Relaxed structures: C2/c Y2SiO5(20-1) on I-42d CuBS2(110)

2 cells of Y2SiO5(20-1) on 4 of CuBS2(110), with [010] along [1-10]; the film is strained by +4.9% and +0.8% in the plane and −1.7% along its normal. The learned potential PET-MAD placed the film on the substrate, for up to three pairs of terminations. DFT then relaxed up to 6 Å on each side of the interface, with the rest of the substrate held and the rest of the film rigid, and the same atoms of each slab alone.

The interface (44 B, 44 Cu, 120 O, 88 S, 24 Si and 48 Y atoms), relaxed in r2SCAN+rVV10:
368
Lattice="4.3286 5.5453 0 -14.2081 11.0907 0 0 0 53.76" pbc="T T F"
S -5.333 6.143 6.913
S 0.383 6.143 6.913
S -12.437 11.688 6.913
S -6.721 11.688 6.913
S -1.297 3.591 7.538
S -8.401 9.137 7.538
S -2.685 9.137 7.538
S -9.789 14.682 7.538
Cu -4.691 8.105 7.701
Cu 1.025 8.105 7.701
Cu -11.795 13.65 7.701
Cu -6.079 13.65 7.701
B -6.685 5.457 7.843
B -0.969 5.457 7.843
B -13.789 11.002 7.843
B -8.073 11.002 7.843
S -0.821 0.784 8.939
Cu -4.451 5.575 8.94
Cu 1.266 5.575 8.94
S -7.925 6.33 8.939
S -2.209 6.33 8.939
Cu -11.555 11.12 8.94
Cu -5.838 11.12 8.94
S -9.313 11.875 8.939
B -0.667 2.723 9.136
B -7.771 8.269 9.136
B -2.055 8.269 9.136
B -9.159 13.814 9.136
S 1.162 3.326 9.36
S -5.942 8.872 9.36
S -0.226 8.872 9.36
S -7.33 14.417 9.36
S -1.689 3.298 10.711
S -8.793 8.843 10.711
S -3.077 8.843 10.711
S -10.181 14.388 10.711
B -3.548 2.778 10.909
B 2.168 2.778 10.909
Cu -1.385 5.52 10.912
B -10.652 8.323 10.909
B -4.936 8.323 10.909
Cu -8.489 11.065 10.912
Cu -2.772 11.065 10.912
Cu -9.876 16.61 10.912
S -5.016 6.385 11.063
S 0.7 6.385 11.063
S -12.12 11.931 11.063
S -6.404 11.931 11.063
S -4.326 3.612 12.471
S 1.391 3.612 12.471
S -11.43 9.158 12.471
S -5.713 9.158 12.471
Cu -0.694 2.773 12.657
B -4.246 5.545 12.657
B 1.471 5.545 12.657
Cu -7.798 8.318 12.657
Cu -2.082 8.318 12.657
B -11.35 11.091 12.657
B -5.634 11.091 12.657
Cu -9.186 13.863 12.657
S -2.39 6.092 12.843
S 3.326 6.092 12.843
S -9.494 11.637 12.843
S -3.778 11.637 12.843
S -5.248 6.092 14.23
S 0.468 6.092 14.23
S -12.352 11.637 14.23
S -6.636 11.637 14.23
B 0 0 14.416
Cu -3.552 2.773 14.416
Cu 2.164 2.773 14.416
B -7.104 5.545 14.416
B -1.388 5.545 14.416
Cu -10.656 8.318 14.416
Cu -4.94 8.318 14.416
B -8.492 11.091 14.416
S -1.468 3.612 14.602
S -8.572 9.158 14.602
S -2.855 9.158 14.602
S -9.959 14.703 14.602
S -0.774 0.84 15.989
S -7.878 6.385 15.989
S -2.161 6.385 15.989
S -9.265 11.93 15.989
B -0.694 2.773 16.175
Cu -4.246 5.545 16.175
Cu 1.471 5.545 16.175
B -7.798 8.318 16.175
B -2.082 8.318 16.175
Cu -11.35 11.091 16.175
Cu -5.634 11.091 16.175
B -9.186 13.863 16.175
S 1.162 3.319 16.361
S -5.942 8.865 16.361
S -0.226 8.865 16.361
S -7.33 14.41 16.361
S -1.696 3.319 17.747
S -8.8 8.865 17.747
S -3.084 8.865 17.747
S -10.188 14.41 17.747
Cu 0 0 17.933
B -3.552 2.773 17.933
B 2.164 2.773 17.933
Cu -7.104 5.545 17.933
Cu -1.388 5.545 17.933
B -10.656 8.318 17.933
B -4.94 8.318 17.933
Cu -8.492 11.091 17.933
S -5.019 6.385 18.119
S 0.697 6.385 18.119
S -12.124 11.93 18.119
S -6.407 11.93 18.119
S -4.326 3.612 19.506
S 1.391 3.612 19.506
S -11.43 9.158 19.506
S -5.713 9.158 19.506
Cu -0.694 2.773 19.692
B -4.246 5.545 19.692
B 1.471 5.545 19.692
Cu -7.798 8.318 19.692
Cu -2.082 8.318 19.692
B -11.35 11.091 19.692
B -5.634 11.091 19.692
Cu -9.186 13.863 19.692
S -2.39 6.092 19.878
S 3.326 6.092 19.878
S -9.494 11.637 19.878
S -3.778 11.637 19.878
S -5.244 6.088 21.28
S 0.475 6.11 21.279
S -12.363 11.631 21.287
S -6.644 11.616 21.278
Cu -3.501 2.796 21.441
Cu -10.625 8.298 21.399
Cu -4.92 8.318 21.427
B -8.515 11.066 21.432
B -2.77 11.074 21.441
Cu 2.13 2.767 21.5
B -1.377 5.549 21.46
B 4.314 5.532 21.451
S -8.557 9.131 21.614
S -2.847 9.148 21.638
S -9.987 14.691 21.623
S -1.422 3.625 21.651
S -0.764 0.854 23.023
S -7.86 6.34 23.007
S -2.136 6.408 23.036
S -9.352 11.907 22.957
B -0.593 2.812 23.238
B -7.766 8.259 23.173
B -2.017 8.336 23.198
B -9.19 13.825 23.189
Cu 1.429 5.672 23.343
Cu -5.648 11.148 23.307
S -7.335 14.411 23.314
Cu -4.285 5.758 23.408
S -5.916 8.871 23.393
S -0.205 9 23.371
Cu -11.453 11.126 23.366
S 1.225 3.385 23.487
B 0.934 7.964 24.424
B -6.218 13.425 24.378
B -4.747 7.883 24.488
Cu -8.405 10.808 24.623
Cu -13.889 10.895 24.659
S -1.685 3.2 24.779
S -8.823 8.633 24.751
S -3.047 8.75 24.816
S -10.012 14.266 24.84
Cu -2.885 11.05 24.972
Cu -1.603 5.487 25.084
B -11.945 13.86 25.127
S -6.581 11.878 25.208
S 0.547 6.456 25.258
S -5.113 6.406 25.385
S -12.12 11.912 25.408
O 1.94 3.524 26.255
O -3.656 11.676 26.714
O -2.378 5.563 27.014
O -7.178 14.039 27.224
Y -1.502 7.623 27.441
Y -10.684 10.526 27.527
O -8.885 9.033 27.679
Y -5.554 12.585 27.744
Si 2.405 3.171 27.815
Y -0.883 4.115 27.783
O -1.631 1.905 27.882
O -1.875 10.016 27.876
O -10.805 12.999 27.922
Si -7.009 5.901 27.987
O 0.16 6.077 27.968
O -6.383 10.289 27.95
O 0.356 8.554 28.362
Y 0.197 0.722 28.49
O 0.955 2.871 28.497
O 3.149 4.432 28.547
O -5.902 7.021 28.492
Si 1.234 7.173 28.547
Si -7.886 10.006 28.518
O -8.77 11.382 28.497
Y -4.021 5.32 28.595
Y -4.603 9.14 28.586
Y -8.707 13.625 28.694
O -3.066 7.482 28.933
O -12.316 10.409 28.967
O -3.819 11.347 29.171
O -2.006 4.585 29.627
O -6.705 12.949 29.683
O -7.781 9.334 29.996
O 1.492 6.668 30.063
O 0.075 0.617 30.593
O -4.835 8.862 30.621
Y 2.464 4.708 30.84
Y -6.862 7.398 30.816
O -4.605 5.86 30.891
O -9.502 14.268 30.921
Si -1.366 4.612 31.126
O 0.182 4.1 31.162
Y -3.042 7.598 31.231
Y -12.268 10.483 31.213
Si -6.256 12.989 31.235
O -10.292 11.68 31.349
O -1.097 8.863 31.378
O -4.712 12.561 31.504
O -1.418 6.123 31.733
O -10.743 8.964 31.805
Si -5.43 4.856 31.931
Y 0.553 7.394 31.913
Y -8.682 10.125 31.902
Si -10.325 13.213 31.91
O -11.873 13.754 31.868
O -2.623 10.968 31.95
O -2.17 3.559 32.114
O -7.11 11.877 32.114
Y 0.04 2.07 32.254
Y -4.9 10.388 32.254
O 2.432 6.124 32.494
O -6.837 8.897 32.494
O -3.738 8.586 33.145
O -13.007 11.359 33.145
O -4.764 4.937 33.421
O -9.704 13.255 33.421
O 0.613 7.532 34.063
O -8.656 10.304 34.063
Y -2.738 4.234 34.305
Y -7.678 12.552 34.305
O -0.761 2.466 34.441
O -5.701 10.784 34.441
Si -3.611 7.963 34.64
Si -12.88 10.736 34.64
Y 2.283 6.044 34.666
O -2.729 6.597 34.7
Y -6.986 8.816 34.666
O -11.997 9.37 34.7
O 1.587 3.812 34.791
O -7.682 6.585 34.791
O -0.785 4.878 35.343
O -5.098 7.667 35.253
O -5.724 13.196 35.343
O -10.038 15.985 35.253
Si 0.1 3.513 35.4
Y -5.796 5.431 35.373
Si -4.84 11.831 35.4
Y -10.736 13.749 35.373
O -2.748 9.01 35.599
O -12.017 11.783 35.599
Y -0.776 7.239 35.734
Y -10.044 10.012 35.734
O -4.126 3.94 35.975
O -9.066 12.258 35.975
O 1.254 6.542 36.618
O -8.014 9.315 36.618
O 0.227 2.887 36.894
O -4.713 11.206 36.894
O -5.94 5.353 37.545
O -10.88 13.671 37.545
Y -3.552 9.406 37.784
Y -12.82 12.179 37.784
O -1.346 7.913 37.923
O -10.614 10.686 37.923
Si 1.885 6.574 38.115
Si -7.383 9.347 38.115
Y -4.086 4.099 38.151
O 3.436 6.075 38.188
O -5.833 8.848 38.188
Y -9.026 12.418 38.151
O -2.092 5.322 38.274
O -7.032 13.64 38.274
O -2.518 2.541 38.727
O -7.457 10.859 38.727
Y -0.52 3.762 38.845
O -3.712 7.338 38.811
Y -5.46 12.08 38.845
O -8.652 15.656 38.811
Si -2.163 6.835 38.882
Si -11.432 9.607 38.882
O 1.067 5.494 39.07
O -8.201 8.266 39.07
Y -5.991 6.778 39.211
Y -10.931 15.096 39.211
O 1.341 2.514 39.45
O -3.599 10.832 39.45
O -4.83 4.976 40.101
O -9.769 13.294 40.101
O -1.527 6.872 40.377
O -10.795 9.645 40.377
O -0.479 3.921 41.02
O -5.418 12.239 41.02
Y 0.499 6.169 41.262
Y -8.769 8.942 41.262
O 2.476 4.401 41.397
O -6.792 7.174 41.397
Y 1.191 2.433 41.623
Si -4.703 4.353 41.596
Y -3.749 10.751 41.623
Si -9.642 12.671 41.596
O -3.82 2.987 41.656
O -4.444 8.52 41.747
O -13.713 11.293 41.747
O -8.76 11.305 41.656
O 2.502 6.856 42.138
O -1.881 9.544 42.132
O -6.766 9.628 42.138
O -11.149 12.317 42.132
Si 3.332 5.475 42.34
Y -2.605 7.346 42.272
Si -5.936 8.247 42.34
Y -11.873 10.119 42.272
O -3.914 5.412 42.611
O -8.854 13.73 42.611
Y -1.925 3.551 42.756
Y -6.865 11.87 42.756
O -0.959 5.824 42.875
O -10.227 8.597 42.875
O 0.207 3.125 43.579
O -4.733 11.443 43.579
O 3.486 5.015 43.883
O -5.783 7.787 43.883
O -2.581 7.33 44.53
O 1.076 7.554 44.461
O -11.849 10.102 44.53
O -8.193 10.327 44.461
O -6.763 5.359 44.941
Y -4.579 5.96 44.91
Y -0.69 6.104 44.896
Y -9.959 8.877 44.896
O -11.703 13.677 44.941
Y -9.519 14.278 44.91
Si 0.974 3.18 45.017
Si -3.965 11.498 45.017
O -2.465 4.465 45.104
O -7.405 12.783 45.104
O 0.954 4.702 45.607
O -8.315 7.475 45.607
Si -3.258 3.117 45.711
Si -8.198 11.435 45.711
Y 2.872 6.13 45.806
Y -6.396 8.903 45.806
O 0.308 1.989 45.923
Y -2.847 8.909 45.94
O -4.632 10.307 45.923
Y -12.116 11.682 45.94
O -0.487 9.181 45.953
O -9.756 11.954 45.953
O -4.648 7.595 46.37
O -9.588 15.913 46.37
O -2.572 2.237 46.859
O -7.511 10.555 46.859

The strained slab of C2/c Y2SiO5(20-1) alone (120 O, 24 Si and 48 Y atoms), relaxed in r2SCAN+rVV10:
192
Lattice="4.3286 5.5453 0 -14.2081 11.0907 0 0 0 33.6" pbc="T T F"
O 1.306 3.626 6.714
O -8.016 6.494 6.672
O -2.25 5.696 7.187
O -7.193 14.087 7.211
O 0.383 6.395 7.607
Y -1.465 7.728 7.607
O -8.864 9.197 7.621
O -2.332 9.871 7.584
O -11.008 12.902 7.647
Y -10.656 10.573 7.662
Y -0.541 4.343 7.761
Si -7.024 5.945 7.801
Y -5.498 12.706 7.775
Si 2.331 3.203 7.873
O -1.482 2.159 7.952
O -6.35 10.425 7.987
O -5.694 6.802 8.286
Si 1.348 7.355 8.515
Si -7.856 10.105 8.54
O -10.765 15.404 8.452
O -3.945 3.157 8.551
Y -4.483 9.268 8.616
O -8.779 11.469 8.616
Y 0.281 0.882 8.664
Y -3.782 5.418 8.722
Y -8.779 13.735 8.67
O 1.256 2.972 9.13
O -2.987 7.562 9.096
O -12.284 10.448 9.053
O -3.724 11.454 9.124
O -1.757 4.713 9.7
O -6.708 13.084 9.711
O 1.482 6.602 9.956
O -7.772 9.328 9.971
O -4.838 8.9 10.632
O 0.057 0.563 10.675
Y 2.434 4.607 10.811
Y -6.839 7.383 10.809
O -9.523 14.221 10.934
O -4.579 5.903 10.951
Si -1.309 4.665 11.257
Y -3.005 7.637 11.325
Y -12.274 10.418 11.306
Si -6.255 12.998 11.265
O -1.044 8.867 11.41
O -10.314 11.641 11.407
O 0.237 4.207 11.452
O -4.708 12.54 11.48
O -1.438 6.157 11.899
Y 0.603 7.341 11.933
O -10.718 8.942 11.919
Y -8.667 10.114 11.932
O -2.607 10.955 11.942
Si -5.401 4.86 11.956
Si -10.338 13.18 11.952
O -11.872 13.731 11.953
O -2.167 3.558 12.143
O -7.106 11.877 12.143
Y 0.043 2.07 12.283
Y -4.897 10.388 12.283
O 2.435 6.124 12.523
O -6.833 8.897 12.523
O -3.735 8.586 13.174
O -13.003 11.358 13.174
O -4.761 4.937 13.45
O -9.701 13.255 13.45
O 0.616 7.532 14.092
O -8.652 10.304 14.092
Y -2.735 4.234 14.334
Y -7.675 12.552 14.334
O -0.758 2.466 14.47
O -5.697 10.784 14.47
Y 2.286 6.044 14.695
O -2.725 6.597 14.728
Si -3.608 7.963 14.669
Y -6.982 8.816 14.695
O -11.994 9.37 14.728
Si -12.876 10.736 14.669
O 1.59 3.812 14.819
O -7.678 6.585 14.819
O -5.095 7.667 15.282
O -10.034 15.985 15.282
Si 0.103 3.513 15.429
O -0.781 4.878 15.372
Y -5.793 5.431 15.402
Si -4.837 11.831 15.429
O -5.721 13.196 15.372
Y -10.732 13.749 15.402
O -2.745 9.01 15.627
O -12.013 11.783 15.627
Y -0.773 7.239 15.763
Y -10.041 10.012 15.763
O -4.122 3.94 16.004
O -9.062 12.258 16.004
O 1.258 6.542 16.647
O -8.011 9.315 16.647
O 0.231 2.887 16.923
O -4.709 11.205 16.923
O -5.937 5.353 17.574
O -10.877 13.671 17.574
Y -3.548 9.406 17.813
Y -12.817 12.179 17.813
O -1.343 7.913 17.952
O -10.611 10.686 17.952
Si 1.889 6.574 18.144
Si -7.38 9.347 18.144
Y -4.083 4.099 18.18
O 3.439 6.075 18.217
O -5.83 8.848 18.217
Y -9.023 12.417 18.18
O -2.088 5.322 18.303
O -7.028 13.64 18.303
O -2.514 2.541 18.756
O -3.709 7.338 18.84
O -7.454 10.858 18.756
O -8.648 15.656 18.84
Y -0.517 3.762 18.874
Si -2.16 6.835 18.911
Si -11.428 9.607 18.911
Y -5.456 12.08 18.874
O 1.071 5.494 19.099
O -8.198 8.266 19.099
Y -5.988 6.778 19.239
Y -10.928 15.096 19.239
O 1.344 2.514 19.479
O -3.596 10.832 19.479
O -4.826 4.976 20.13
O -9.766 13.294 20.13
O -1.524 6.872 20.406
O -10.792 9.645 20.406
O -0.475 3.921 21.048
O -5.415 12.239 21.048
Y 0.503 6.169 21.291
Y -8.766 8.942 21.291
O 2.48 4.401 21.426
O -6.789 7.174 21.426
Si -4.699 4.353 21.625
Si -9.639 12.671 21.625
Y 1.195 2.433 21.652
O -3.817 2.987 21.685
Y -3.745 10.751 21.652
O -8.756 11.305 21.685
O -4.441 8.52 21.776
O -13.709 11.293 21.776
O 2.506 6.855 22.167
O -1.877 9.544 22.161
O -6.763 9.628 22.167
O -11.146 12.317 22.161
Y -2.601 7.346 22.301
Y -11.87 10.119 22.301
Si 3.335 5.474 22.368
Si -5.933 8.247 22.368
O -3.911 5.412 22.64
O -8.851 13.73 22.64
Y -1.922 3.551 22.785
Y -6.862 11.869 22.785
O -0.955 5.824 22.903
O -10.224 8.596 22.903
O 0.211 3.125 23.608
O -4.729 11.443 23.608
O 3.489 5.014 23.912
O -5.779 7.787 23.912
O 1.079 7.554 24.49
O -8.189 10.327 24.49
O -2.578 7.33 24.558
O -11.846 10.102 24.558
Y -4.575 5.96 24.939
Y -0.687 6.104 24.925
Y -9.955 8.876 24.925
Y -9.515 14.278 24.939
Si 0.978 3.18 25.045
O -6.759 5.359 24.969
Si -3.962 11.498 25.045
O -11.699 13.677 24.969
O -2.461 4.465 25.133
O -7.401 12.782 25.133
O 0.957 4.702 25.636
O -8.311 7.475 25.636
Si -3.255 3.117 25.74
Si -8.194 11.435 25.74
Y 2.876 6.13 25.835
Y -6.393 8.903 25.835
O 0.311 1.989 25.951
Y -2.844 8.909 25.968
O -0.484 9.181 25.982
O -4.629 10.307 25.951
Y -12.112 11.682 25.968
O -9.752 11.953 25.982
O -4.645 7.595 26.399
O -9.585 15.913 26.399
O -2.568 2.237 26.888
O -7.508 10.555 26.888
